Relaxed crystal structures

Cu2HgBeO5 (Cmcm), relaxed in r2SCAN+rVV10:
{"group": "Cmcm", "cell": {"a": 3.141, "b": 6.235, "c": 19.597}, "sites": [["Cu", "8f", 0, 0.2641, 0.1528], ["Hg", "4a", 0, 0, 0], ["Be", "4c", 0, 0.6119, 0.25], ["O", "4c", 0, 0.2302, 0.25], ["O", "8f", 0, 0.2798, 0.0599], ["O", "8f", 0, 0.434, 0.6662]]}

Cu2HgBeO5 (P21/m), relaxed in r2SCAN+rVV10:
{"group": "P2_1/m", "cell": {"a": 4.543, "b": 5.543, "c": 8.098, "beta": 102.59}, "sites": [["Cu", "2a", 0, 0, 0], ["Cu", "2d", 0.5, 0, 0.5], ["Hg", "2e", 0.6549, 0.75, 0.1964], ["Be", "2e", 0.9857, 0.25, 0.3239], ["O", "4f", 1.0564, 0.008, 0.2306], ["O", "2e", 0.2645, 0.75, 0.0039], ["O", "2e", 0.2408, 0.25, 0.5135], ["O", "2e", 0.6695, 0.25, 0.3949]]}

Cu2HgBeO5 (P2), relaxed in r2SCAN+rVV10:
{"group": "P2", "cell": {"a": 5.619, "b": 23.179, "c": 5.654, "beta": 89.84}, "sites": [["Cu", "2e", 0.4824, 0.0524, 0.2338], ["Cu", "2e", 0.2455, 0.159, 0.0079], ["Cu", "2e", 0.0002, 0.2623, 0.2524], ["Cu", "2e", 0.2512, 0.3643, 0.4998], ["Cu", "2e", 0.5007, 0.4664, 0.2495], ["Cu", "2e", 0.25, 0.5693, -0.0009], ["Cu", "2e", -0.0066, 0.6744, 0.2581], ["Cu", "2e", 0.2422, 0.7884, 0.5022], ["Hg", "1b", 0, 0.0987, 0.5], ["Hg", "1d", 0.5, 0.2042, 0.5], ["Hg", "1c", 0.5, 0.31, 0], ["Hg", "1a", 0, 0.4143, 0], ["Hg", "1b", 0, 0.5181, 0.5], ["Hg", "1d", 0.5, 0.6197, 0.5], ["Hg", "1c", 0.5, 0.7173, 0], ["Hg", "1a", 0, 0.7949, 0], ["Be", "2e", 0.5006, 0.8824, 0.2542], ["Be", "2e", 1.005, 0.8878, 0.2661], ["Be", "2e", 0.2532, 0.9629, -0.0058], ["Be", "2e", 0.2609, 0.9638, 0.5029], ["O", "2e", 0.2687, 0.9946, 0.2475], ["O", "2e", 0.7319, 0.0017, 0.253], ["O", "2e", 0.3403, 0.1193, 0.7402], ["O", "2e", 0.2131, 0.0937, 0.1779], ["O", "2e", 0.851, 0.1935, 0.7197], ["O", "2e", 0.2742, 0.2279, 0.8494], ["O", "2e", 0.8546, 0.3324, 0.2251], ["O", "2e", 0.2763, 0.2942, 0.3584], ["O", "2e", 0.3577, 0.3962, 0.2238], ["O", "2e", 0.775, 0.4348, 0.3579], ["O", "2e", 0.3512, 0.5361, 0.7258], ["O", "2e", 0.2239, 0.4997, 0.1466], ["O", "2e", 0.8403, 0.6063, 0.7262], ["O", "2e", 0.2767, 0.6373, 0.8409], ["O", "2e", 0.8005, 0.7381, 0.2531], ["O", "2e", 0.2564, 0.7218, 0.3109], ["O", "2e", 0.2504, 0.8436, 0.2673], ["O", "2e", 0.7596, 0.8463, 0.273], ["O", "1a", 0, 0.9221, 0], ["O", "1b", 0, 0.9276, 0.5], ["O", "1c", 0.5, 0.9175, 0], ["O", "1d", 0.5, 0.9207, 0.5]]}

Cu2HgBeO5 (P-4m2), relaxed in r2SCAN+rVV10:
{"group": "P-4m2", "cell": {"a": 5.793, "c": 24.177}, "sites": [["Cu", "4k", 0.2662, 0.5, 0.8762], ["Cu", "4k", 0.2865, 0.5, 0.2317], ["Cu", "4k", 0.2841, 0.5, 0.6609], ["Cu", "4k", 0.2842, 0.5, 0.4464], ["Hg", "2g", 0, 0.5, 0.1276], ["Hg", "2g", 0, 0.5, 0.7677], ["Hg", "2g", 0, 0.5, 0.339], ["Hg", "2g", 0, 0.5, 0.5536], ["Be", "4j", 0.2516, 0, 0.0376], ["Be", "4k", 0.2595, 0.5, 0.0349], ["O", "1a", 0, 0, 0], ["O", "1b", 0.5, 0.5, 0], ["O", "2g", 0, 0.5, 0.0025], ["O", "8l", 0.2686, 0.2527, 0.0713], ["O", "8l", 0.2777, 0.2768, 0.178], ["O", "8l", 0.2764, 0.2765, 0.2854], ["O", "8l", 0.2763, 0.2763, 0.3927], ["O", "4i", 0.2763, 0.2763, 0.5]]}

Cu2HgO4 (P42/mmc), relaxed in r2SCAN+rVV10:
{"group": "P4_2/mmc", "cell": {"a": 5.972, "c": 5.132}, "sites": [["Hg", "2c", 0, 0.5, 0], ["Cu", "4k", 0.2899, 0.5, 0.5], ["O", "8n", 0.2814, 0.2814, 0.25]]}

Cu2HgBeO5 (P2), relaxed in r2SCAN+rVV10:
{"group": "P2", "cell": {"a": 5.881, "b": 23.832, "c": 5.494, "beta": 90.72}, "sites": [["Cu", "2e", 0.4939, 0.0515, 0.2388], ["Cu", "2e", 0.2502, 0.1529, 0.0004], ["Cu", "2e", 0.0013, 0.2525, 0.2503], ["Cu", "2e", 0.2499, 0.351, 0.499], ["Cu", "2e", 0.501, 0.4495, 0.251], ["Cu", "2e", 0.2518, 0.5481, -0.0047], ["Cu", "2e", 0, 0.6478, 0.2518], ["Cu", "2e", 0.24, 0.7539, 0.48], ["Hg", "1b", 0, 0.1023, 0.5], ["Hg", "1d", 0.5, 0.2008, 0.5], ["Hg", "1c", 0.5, 0.301, 0], ["Hg", "1a", 0, 0.4015, 0], ["Hg", "1b", 0, 0.501, 0.5], ["Hg", "1d", 0.5, 0.6025, 0.5], ["Hg", "1c", 0.5, 0.7018, 0], ["Hg", "1a", 0, 0.7791, 0], ["Be", "2e", 0.2825, 0.8658, 0.1892], ["Be", "2e", 0.7663, 0.8714, 0.3275], ["Be", "2e", 0.2782, 0.963, -0.0785], ["Be", "2e", 0.267, 0.965, 0.4302], ["O", "2e", 0.3191, 0.9893, 0.178], ["O", "2e", 0.7318, -0.0012, 0.3229], ["O", "2e", 0.3422, 0.1162, 0.7214], ["O", "2e", 0.2334, 0.0889, 0.1734], ["O", "2e", 0.8586, 0.1848, 0.7249], ["O", "2e", 0.2711, 0.2202, 0.8432], ["O", "2e", 0.8657, 0.321, 0.2244], ["O", "2e", 0.2722, 0.2827, 0.3511], ["O", "2e", 0.3669, 0.3808, 0.2238], ["O", "2e", 0.7723, 0.4195, 0.3548], ["O", "2e", 0.3645, 0.5178, 0.72], ["O", "2e", 0.2302, 0.4801, 0.1473], ["O", "2e", 0.8528, 0.5806, 0.7278], ["O", "2e", 0.2709, 0.615, 0.8369], ["O", "2e", 0.8363, 0.712, 0.2493], ["O", "2e", 0.2713, 0.687, 0.3107], ["O", "2e", 0.3196, 0.8005, 0.2246], ["O", "2e", 0.8112, 0.8101, 0.3198], ["O", "2e", 0.2586, 0.8983, -0.0694], ["O", "2e", 0.2479, 0.9015, 0.4252]]}

Cu2HgBeO5 (C2/m), relaxed in r2SCAN+rVV10:
{"group": "C2/m", "cell": {"a": 12.122, "b": 6.113, "c": 6.223, "beta": 109.78}, "sites": [["Cu", "4e", 0.25, 0.25, 0], ["Cu", "4f", 0.25, 0.25, 0.5], ["Hg", "2c", 0, 0, 0.5], ["Hg", "2b", 0, 0.5, 0], ["Be", "4i", 0.0914, 0, 0.1148], ["O", "8j", 0.1652, 0.2209, 0.1943], ["O", "4i", 0.0303, 0, 0.8397], ["O", "4i", 0.1906, 0, 0.5672], ["O", "4i", 0.3394, 0, 0.1171]]}

Cu2HgBeO5 (P2), relaxed in r2SCAN+rVV10:
{"group": "P2", "cell": {"a": 5.616, "b": 23.1, "c": 5.628, "beta": 91.43}, "sites": [["Cu", "2e", 0.4769, 0.0524, 0.2272], ["Cu", "2e", 0.2433, 0.1587, -0.0054], ["Cu", "2e", -0.0015, 0.2621, 0.2501], ["Cu", "2e", 0.2497, 0.3647, 0.4989], ["Cu", "2e", 0.5004, 0.4672, 0.2506], ["Cu", "2e", 0.2509, 0.5698, -0.0012], ["Cu", "2e", 0.0022, 0.6722, 0.2483], ["Cu", "2e", 0.2511, 0.7753, 0.5009], ["Hg", "1b", 0, 0.11, 0.5], ["Hg", "1d", 0.5, 0.2091, 0.5], ["Hg", "1c", 0.5, 0.3136, 0], ["Hg", "1a", 0, 0.4168, 0], ["Hg", "1b", 0, 0.5198, 0.5], ["Hg", "1d", 0.5, 0.6232, 0.5], ["Hg", "1c", 0.5, 0.7303, 0], ["Hg", "1a", 0, 0.8253, 0], ["Be", "2e", 0.5249, 0.8727, 0.2681], ["Be", "1b", 0, 0.8739, 0.5], ["Be", "1a", 0, 0.0438, 0], ["Be", "2e", 0.2579, 0.9519, 0.0027], ["Be", "2e", 0.2556, 0.9637, 0.5045], ["O", "2e", 0.2716, 0.9933, 0.2385], ["O", "2e", 0.7409, 0.0049, 0.2366], ["O", "2e", 0.3557, 0.1214, 0.7306], ["O", "2e", 0.1857, 0.0887, 0.138], ["O", "2e", 0.8552, 0.1918, 0.7301], ["O", "2e", 0.2819, 0.2289, 0.8522], ["O", "2e", 0.8581, 0.3329, 0.2258], ["O", "2e", 0.2757, 0.2937, 0.3591], ["O", "2e", 0.3595, 0.396, 0.2255], ["O", "2e", 0.7775, 0.4355, 0.3628], ["O", "2e", 0.3596, 0.5382, 0.7241], ["O", "2e", 0.2243, 0.4987, 0.1381], ["O", "2e", 0.8557, 0.6014, 0.7266], ["O", "2e", 0.2761, 0.6405, 0.8599], ["O", "2e", 0.856, 0.7419, 0.227], ["O", "2e", 0.2817, 0.7058, 0.3504], ["O", "2e", 0.3549, 0.8156, 0.2439], ["O", "2e", 0.7973, 0.8443, 0.3476], ["O", "1a", 0, 0.9261, 0], ["O", "1b", 0, 0.9376, 0.5], ["O", "1c", 0.5, 0.909, 0], ["O", "1d", 0.5, 0.9188, 0.5]]}

Cu2HgBeO5 (P1), relaxed in r2SCAN+rVV10:
{"group": "P1", "cell": {"a": 5.682, "b": 23.063, "c": 5.632, "alpha": 89.1, "beta": 91.35, "gamma": 90.07}, "sites": [["Cu", "1a", 0.485, 0.056, 0.24], ["Cu", "1a", 0.5202, 0.0576, 0.7756], ["Cu", "1a", 0.2488, 0.1638, 0.0441], ["Cu", "1a", 0.7537, 0.1621, 0.0271], ["Cu", "1a", -0.0048, 0.2666, 0.2818], ["Cu", "1a", -0.0044, 0.2671, 0.7789], ["Cu", "1a", 0.2463, 0.3693, 0.5229], ["Cu", "1a", 0.7446, 0.3691, 0.5239], ["Cu", "1a", 0.4962, 0.4713, 0.2666], ["Cu", "1a", 0.4963, 0.4714, 0.767], ["Cu", "1a", 0.2471, 0.5736, 0.0096], ["Cu", "1a", 0.7467, 0.5734, 0.0113], ["Cu", "1a", -0.0009, 0.6758, 0.253], ["Cu", "1a", -0.0052, 0.6755, 0.7539], ["Cu", "1a", 0.2469, 0.779, 0.4986], ["Cu", "1a", 0.746, 0.7785, 0.4963], ["Hg", "1a", 0.0035, 0.1091, 0.5451], ["Hg", "1a", 0.4973, 0.2115, 0.5333], ["Hg", "1a", 0.4959, 0.3158, 0.0275], ["Hg", "1a", -0.0041, 0.4196, 0.0203], ["Hg", "1a", -0.0035, 0.5224, 0.5136], ["Hg", "1a", 0.4968, 0.6256, 0.5068], ["Hg", "1a", 0.4967, 0.7316, 0], ["Hg", "1a", -0.0034, 0.8272, -0.0046], ["Be", "1a", 0.5228, 0.8755, 0.2544], ["Be", "1a", 0.471, 0.874, 0.7282], ["Be", "1a", -0.001, 0.8767, 0.4892], ["Be", "1a", -0.0014, 0.9771, 0.2269], ["Be", "1a", 0.2645, 0.9606, 0.9667], ["Be", "1a", 0.7294, 0.9585, 0.9661], ["Be", "1a", 0.2789, 0.9654, 0.5027], ["Be", "1a", 0.7234, 0.9648, 0.4952], ["O", "1a", 0.2746, 0.9951, 0.2304], ["O", "1a", 0.719, 0.9987, 0.7346], ["O", "1a", 0.7301, 0.0003, 0.2335], ["O", "1a", 0.2806, 0.0052, 0.734], ["O", "1a", 0.3452, 0.1252, 0.7774], ["O", "1a", 0.6643, 0.1207, 0.2928], ["O", "1a", 0.2223, 0.0988, 0.224], ["O", "1a", 0.7863, 0.0966, 0.861], ["O", "1a", 0.8494, 0.1976, 0.7548], ["O", "1a", 0.1455, 0.1976, 0.3123], ["O", "1a", 0.271, 0.2331, 0.8838], ["O", "1a", 0.7216, 0.2312, 0.1828], ["O", "1a", 0.8509, 0.337, 0.2513], ["O", "1a", 0.1385, 0.3378, 0.7997], ["O", "1a", 0.2703, 0.2986, 0.3869], ["O", "1a", 0.7198, 0.2986, 0.6702], ["O", "1a", 0.3568, 0.4002, 0.2468], ["O", "1a", 0.6347, 0.4002, 0.7957], ["O", "1a", 0.7713, 0.44, 0.3793], ["O", "1a", 0.2209, 0.4403, 0.6577], ["O", "1a", 0.3577, 0.5426, 0.738], ["O", "1a", 0.6358, 0.5425, 0.287], ["O", "1a", 0.2212, 0.5026, 0.1534], ["O", "1a", 0.7717, 0.5024, 0.8768], ["O", "1a", 0.8545, 0.6047, 0.7342], ["O", "1a", 0.1398, 0.605, 0.2826], ["O", "1a", 0.2707, 0.6445, 0.8649], ["O", "1a", 0.7235, 0.6444, 0.1465], ["O", "1a", 0.8524, 0.7454, 0.2272], ["O", "1a", 0.1404, 0.7453, 0.7707], ["O", "1a", 0.2775, 0.7095, 0.3523], ["O", "1a", 0.7164, 0.7087, 0.6494], ["O", "1a", 0.3515, 0.8193, 0.2384], ["O", "1a", 0.6404, 0.8177, 0.7529], ["O", "1a", 0.7976, 0.848, 0.3384], ["O", "1a", 0.1949, 0.8482, 0.6506], ["O", "1a", -0.0025, 0.9357, 0.0015], ["O", "1a", 0.0026, 0.9418, 0.4783], ["O", "1a", 0.4973, 0.9125, -0.0168], ["O", "1a", 0.4996, 0.9185, 0.4922]]}

Cu2HgBe2O6 (P1), relaxed in r2SCAN+rVV10:
{"group": "P1", "cell": {"a": 5.649, "b": 13.701, "c": 5.601, "alpha": 88.48, "beta": 92.13, "gamma": 90.14}, "sites": [["Cu", "1a", 0.485, 0.0948, 0.24], ["Cu", "1a", 0.5194, 0.0974, 0.7754], ["Cu", "1a", 0.2491, 0.277, 0.0388], ["Cu", "1a", 0.7539, 0.2742, 0.0227], ["Cu", "1a", 0.9975, 0.4512, 0.2711], ["Cu", "1a", 0.9937, 0.4514, 0.7686], ["Cu", "1a", 0.2465, 0.6265, 0.5094], ["Cu", "1a", 0.7436, 0.6256, 0.5082], ["Hg", "1a", 0.003, 0.1836, 0.5425], ["Hg", "1a", 0.4972, 0.3599, 0.5257], ["Hg", "1a", 0.4955, 0.5411, 0.0141], ["Hg", "1a", 0.9951, 0.7065, 1.0044], ["Be", "1a", 0.5209, 0.7895, 0.261], ["Be", "1a", 0.4705, 0.787, 0.7356], ["Be", "1a", 0.9982, 0.7913, 0.4957], ["Be", "1a", 0.9975, 0.9612, 0.2295], ["Be", "1a", 0.262, 0.9332, 0.9704], ["Be", "1a", 0.7269, 0.9296, 0.9688], ["Be", "1a", 0.2792, 0.9413, 0.5066], ["Be", "1a", 0.7236, 0.9404, 0.4983], ["O", "1a", 0.2732, 0.9924, 0.2331], ["O", "1a", 0.7189, 0.9984, 0.736], ["O", "1a", 0.729, 0.0006, 0.2344], ["O", "1a", 0.2789, 0.0089, 0.7359], ["O", "1a", 0.3427, 0.2108, 0.775], ["O", "1a", 0.6674, 0.2035, 0.2903], ["O", "1a", 0.2229, 0.1681, 0.2239], ["O", "1a", 0.7867, 0.1639, 0.8589], ["O", "1a", 0.8436, 0.3351, 0.7471], ["O", "1a", 0.1515, 0.3359, 0.3061], ["O", "1a", 0.2701, 0.393, 0.8725], ["O", "1a", 0.7233, 0.39, 0.1766], ["O", "1a", 0.8431, 0.5671, 0.2401], ["O", "1a", 0.1458, 0.5678, 0.7842], ["O", "1a", 0.2763, 0.5104, 0.3637], ["O", "1a", 0.7143, 0.5092, 0.6678], ["O", "1a", 0.3464, 0.6954, 0.2471], ["O", "1a", 0.6431, 0.6928, 0.7633], ["O", "1a", 0.7949, 0.7423, 0.3455], ["O", "1a", 0.1955, 0.7427, 0.6593], ["O", "1a", 0.9954, 0.891, 0.0059], ["O", "1a", 0.0023, 0.901, 0.4831], ["O", "1a", 0.4952, 0.8523, 0.9886], ["O", "1a", 0.4994, 0.8622, 0.4976]]}

Cu2HgBeO5 (P21/c), relaxed in r2SCAN+rVV10:
{"group": "P2_1/c", "cell": {"a": 7.682, "b": 10.56, "c": 5.4, "beta": 102.45}, "sites": [["Cu", "4e", 0.1539, 0.0923, 0.4252], ["Cu", "4e", 0.1555, 0.0962, 0.9289], ["Hg", "4e", 0.4577, 0.6446, 0.7321], ["Be", "4e", 0.1268, 0.7447, 0.9089], ["O", "4e", 0.0007, 0.6268, 0.3708], ["O", "4e", 0.0053, 0.6167, 0.8716], ["O", "4e", 0.2395, 0.7491, 0.1933], ["O", "4e", 0.3088, 0.0508, 0.7251], ["O", "4e", 0.3159, 0.0833, 0.2268]]}
